Relaxed crystal structures

Ca4Ta2O9 (P-3c1), relaxed in r2SCANh:
{"group": "P-3c1", "cell": {"a": 5.616, "c": 14.718}, "sites": [["Ca", "4d", "1/3", "2/3", 0.0242], ["Ca", "4d", "1/3", "2/3", 0.3051], ["Ta", "4c", 0, 0, 0.1465], ["O", "6f", 0.2611, 0, 0.25], ["O", "12g", 0.0401, 0.323, 0.9108]]}

Sr2DyTaO6 (P21/c), relaxed in r2SCANh:
{"group": "P2_1/c", "cell": {"a": 5.797, "b": 5.873, "c": 10.051, "beta": 125.02}, "sites": [["Sr", "4e", 0.2578, 0.0361, 0.7496], ["Dy", "2a", 0, 0, 0], ["Ta", "2d", 0.5, 0, 0.5], ["O", "4e", 0.1852, 0.0239, 0.2657], ["O", "4e", 0.268, 0.6972, 0.041], ["O", "4e", 0.3502, 0.2262, 0.0447]]}

Ba3ZnTa2O9 (P-3m1), relaxed in r2SCANh:
{"group": "P-3m1", "cell": {"a": 5.773, "c": 7.102}, "sites": [["Ba", "1a", 0, 0, 0], ["Ba", "2d", "1/3", "2/3", 0.3388], ["Zn", "1b", 0, 0, 0.5], ["Ta", "2d", "1/3", "2/3", 0.8247], ["O", "3e", 0.5, 0, 0], ["O", "6i", 0.1725, 0.8275, 0.6767]]}

CuTaO3 (C2/m), relaxed in r2SCANh:
{"group": "C2/m", "cell": {"a": 9.506, "b": 8.512, "c": 6.78, "beta": 89.84}, "sites": [["Cu", "4g", 0, 0.1593, 0], ["Cu", "4i", 0.222, 0, 0.2057], ["Ta", "4h", 0, 0.2003, 0.5], ["Ta", "4i", 0.2509, 0, 0.7281], ["O", "4i", 0.1291, 0, 0.4436], ["O", "4i", 0.3163, 0, 0.9762], ["O", "8j", 0.0946, 0.1628, 0.7575], ["O", "8j", 0.1315, 0.3384, 0.392]]}

CuTaO3 (R-3c), relaxed in r2SCANh:
{"group": "R-3c", "cell": {"a": 5.2, "c": 14.027}, "sites": [["Cu", "6a", 0, 0, 0.25], ["Ta", "6b", 0, 0, 0], ["O", "18e", 0.3873, 0, 0.25]]}

Ba3CdTa2O9 (P-3m1), relaxed in r2SCANh:
{"group": "P-3m1", "cell": {"a": 5.873, "c": 7.258}, "sites": [["Ba", "1a", 0, 0, 0], ["Ba", "2d", "1/3", "2/3", 0.3372], ["Cd", "1b", 0, 0, 0.5], ["Ta", "2d", "1/3", "2/3", 0.8319], ["O", "3e", 0.5, 0, 0], ["O", "6i", 0.1768, 0.8232, 0.6864]]}

KTaO3 (Pm-3m), relaxed in r2SCANh:
{"group": "Pm-3m", "cell": {"a": 3.981}, "sites": [["K", "1a", 0, 0, 0], ["Ta", "1b", 0.5, 0.5, 0.5], ["O", "3c", 0, 0.5, 0.5]]}

Ca2DyTaO6 (P21/c), relaxed in r2SCANh:
{"group": "P2_1/c", "cell": {"a": 5.577, "b": 5.803, "c": 9.775, "beta": 124.7}, "sites": [["Ca", "4e", 0.2614, 0.0538, 0.7466], ["Dy", "2a", 0, 0, 0], ["Ta", "2d", 0.5, 0, 0.5], ["O", "4e", 0.1543, 0.0482, 0.2669], ["O", "4e", 0.2657, 0.6835, 0.0545], ["O", "4e", 0.3874, 0.2152, 0.0657]]}
